Relaxed surfaces of Pt2AgSeS2 (C2/m)

Miller indices refer to the conventional cell with roughly a = 12.4 Å, b = 7.1 Å, c = 5.0 Å, beta = 90.3°. A slab's termination, or an adsorbate's site, needn't be the most stable one. Unless it was free, the lattice is the bulk crystal's, which may come from another functional.

A (001) slab (4 Ag, 8 Pt, 8 S and 4 Se atoms), relaxed in r2SCAN+rVV10:
24
Lattice="7.0847 0 0 -3.5423 6.2612 0 0 0 23.3205" pbc="T T F"
Ag 0 4.174 7.357
Se 3.542 4.222 7.711
S 1.77 1.089 7.956
S 5.314 1.089 7.956
Pt 0 0.02 9.147
Pt 3.542 0.035 9.061
Pt 1.802 3.131 9.078
Pt 5.282 3.131 9.078
S -1.689 5.17 10.239
S 1.689 5.17 10.239
Se 0 2.198 10.462
Ag 3.542 2.024 10.995
Ag 0 4.314 12.326
Se 3.542 4.14 12.859
S 1.853 1.169 13.082
S 5.232 1.169 13.082
Pt 0 0.057 14.173
Pt -1.74 3.208 14.243
Pt 1.74 3.208 14.243
Pt 3.542 0.042 14.26
S -1.772 5.25 15.364
S 1.772 5.25 15.364
Se 0 2.117 15.609
Ag 3.542 2.165 15.963
